Relaxed structures: Fm-3m LaP(100) on Fm-3m RbCl(100)

5 cells of LaP(100) on 4 of RbCl(100), with [031] along [011]; the film is strained by −3.1% and −3.1% in the plane and +0.6% along its normal. The learned potential PET-MAD placed the film on the substrate, for up to three pairs of terminations. DFT then relaxed up to 6 Å on each side of the interface, with the rest of the substrate held and the rest of the film rigid, and the same atoms of each slab alone.

The interface (24 Cl, 40 La, 40 P and 24 Rb atoms), relaxed in r2SCAN+rVV10:
128
Lattice="9.268 0 0 0 9.268 0 0 0 56" pbc="T T F"
Cl 4.629 0.005 7.507
Cl 9.263 0.005 7.507
Rb 2.314 2.321 7.51
Rb 6.948 2.321 7.51
Cl 4.629 4.639 7.507
Cl 9.263 4.639 7.507
Rb 2.314 6.955 7.51
Rb 6.948 6.955 7.51
Rb 0.008 0.008 10.767
Rb 4.642 0.008 10.767
Cl 2.32 2.325 10.758
Cl 6.954 2.325 10.758
Rb 0.008 4.642 10.767
Rb 4.642 4.642 10.767
Cl 2.32 6.959 10.758
Cl 6.954 6.959 10.758
Cl 0 0 14.052
Cl 4.634 0 14.052
Rb 2.317 2.317 14.052
Rb 6.951 2.317 14.052
Cl 0 4.634 14.052
Cl 4.634 4.634 14.052
Rb 2.317 6.951 14.052
Rb 6.951 6.951 14.052
Rb 0 0 17.329
Rb 4.634 0 17.329
Cl 2.317 2.317 17.329
Cl 6.951 2.317 17.329
Rb 0 4.634 17.329
Rb 4.634 4.634 17.329
Cl 2.317 6.951 17.329
Cl 6.951 6.951 17.329
Rb 6.939 6.978 20.538
Cl 4.621 0.048 20.582
Cl 9.259 0.062 20.625
Cl 4.614 4.64 20.576
Cl 9.258 4.624 20.623
Rb 2.302 6.976 20.562
Rb 2.316 2.34 20.651
Rb 6.926 2.348 20.663
Cl 2.287 6.925 23.732
Cl 6.924 7.064 23.675
Rb 4.699 0.028 23.84
Rb 4.529 4.734 23.83
Rb 0.061 0.001 23.878
Rb 9.176 4.68 23.874
Cl 2.382 2.227 24.107
Cl 6.83 2.529 24.1
La 2.694 1.621 27.217
La 6.465 3.384 27.24
P 3.687 4.38 27.342
P 5.468 0.617 27.352
P 9.216 2.515 27.364
P 7.382 6.169 27.386
La 4.577 7.134 27.421
P 1.77 8.117 27.381
La 0.901 5.322 27.481
La 8.253 8.971 27.497
P 6.437 3.419 30.348
La 5.481 0.669 30.369
P 2.719 1.593 30.355
La 9.214 2.509 30.374
La 3.67 4.342 30.365
P 0.884 5.296 30.389
La 7.351 6.19 30.395
P 4.577 7.139 30.367
La 1.805 8.094 30.393
P 8.271 8.99 30.395
P 5.505 0.653 33.436
La 2.724 1.58 33.436
P 9.212 2.506 33.436
La 6.431 3.433 33.436
P 3.651 4.36 33.436
La 0.871 5.287 33.436
P 7.358 6.214 33.436
La 4.578 7.14 33.436
P 1.797 8.067 33.436
La 8.285 8.994 33.436
La 5.505 0.653 36.481
P 2.724 1.58 36.481
La 9.212 2.506 36.481
P 6.431 3.433 36.481
La 3.651 4.36 36.481
P 0.871 5.287 36.481
La 7.358 6.214 36.481
P 4.578 7.14 36.481
La 1.797 8.067 36.481
P 8.285 8.994 36.481
P 5.505 0.653 39.525
La 2.724 1.58 39.525
P 9.212 2.506 39.525
La 6.431 3.433 39.525
P 3.651 4.36 39.525
La 0.871 5.287 39.525
P 7.358 6.214 39.525
La 4.578 7.14 39.525
P 1.797 8.067 39.525
La 8.285 8.994 39.525
La 5.505 0.653 42.569
P 2.724 1.58 42.569
La 9.212 2.506 42.569
P 6.431 3.433 42.569
La 3.651 4.36 42.569
P 0.871 5.287 42.569
La 7.358 6.214 42.569
P 4.578 7.14 42.569
La 1.797 8.067 42.569
P 8.285 8.994 42.569
P 5.504 0.657 45.599
La 2.726 1.583 45.562
P 9.211 2.51 45.599
La 6.433 3.437 45.562
P 3.65 4.364 45.599
La 0.873 5.29 45.562
P 7.358 6.217 45.599
La 4.58 7.144 45.562
P 1.797 8.071 45.599
La 8.287 8.998 45.562
La 5.509 0.659 48.53
La 9.216 2.513 48.53
La 3.656 4.366 48.53
La 7.363 6.22 48.53
La 1.802 8.073 48.53
P 2.73 1.586 48.586
P 6.437 3.44 48.586
P 0.876 5.293 48.586
P 4.583 7.147 48.586
P 8.29 9.001 48.586

The strained slab of Fm-3m LaP(100) alone (40 La and 40 P atoms), relaxed in r2SCAN+rVV10:
80
Lattice="9.268 0 0 0 9.268 0 0 0 34.56" pbc="T T F"
P 5.499 0.658 6.653
La 2.719 1.584 6.665
P 9.206 2.511 6.653
La 6.426 3.438 6.665
P 3.646 4.365 6.653
La 0.865 5.292 6.665
P 7.353 6.219 6.653
La 4.572 7.145 6.665
P 1.792 8.072 6.653
La 8.28 8.999 6.665
P 2.719 1.584 9.645
P 6.426 3.438 9.645
P 0.865 5.292 9.645
P 4.572 7.145 9.645
P 8.28 8.999 9.645
La 5.499 0.657 9.658
La 9.206 2.511 9.658
La 3.646 4.365 9.658
La 7.353 6.218 9.658
La 1.792 8.072 9.658
P 5.499 0.657 12.714
La 2.718 1.584 12.714
P 9.206 2.511 12.714
La 6.426 3.437 12.714
P 3.645 4.364 12.714
La 0.865 5.291 12.714
P 7.352 6.218 12.714
La 4.572 7.145 12.714
P 1.792 8.071 12.714
La 8.279 8.998 12.714
La 5.499 0.657 15.759
P 2.718 1.584 15.759
La 9.206 2.511 15.759
P 6.426 3.437 15.759
La 3.645 4.364 15.759
P 0.865 5.291 15.759
La 7.352 6.218 15.759
P 4.572 7.145 15.759
La 1.792 8.071 15.759
P 8.279 8.998 15.759
P 5.499 0.657 18.803
La 2.718 1.584 18.803
P 9.206 2.511 18.803
La 6.426 3.437 18.803
P 3.645 4.364 18.803
La 0.865 5.291 18.803
P 7.352 6.218 18.803
La 4.572 7.145 18.803
P 1.792 8.071 18.803
La 8.279 8.998 18.803
La 5.499 0.657 21.847
P 2.718 1.584 21.847
La 9.206 2.511 21.847
P 6.426 3.437 21.847
La 3.645 4.364 21.847
P 0.865 5.291 21.847
La 7.352 6.218 21.847
P 4.572 7.145 21.847
La 1.792 8.071 21.847
P 8.279 8.998 21.847
La 2.72 1.587 24.84
La 6.428 3.441 24.84
La 0.867 5.295 24.84
La 4.574 7.148 24.84
La 8.281 9.002 24.84
P 5.498 0.661 24.877
P 9.206 2.514 24.877
P 3.645 4.368 24.877
P 7.352 6.222 24.877
P 1.791 8.075 24.877
La 5.503 0.663 27.808
La 9.211 2.517 27.808
La 3.65 4.37 27.808
La 7.357 6.224 27.808
La 1.796 8.078 27.808
P 2.724 1.59 27.864
P 6.431 3.444 27.864
P 0.87 5.298 27.864
P 4.578 7.151 27.864
P 8.285 9.005 27.864
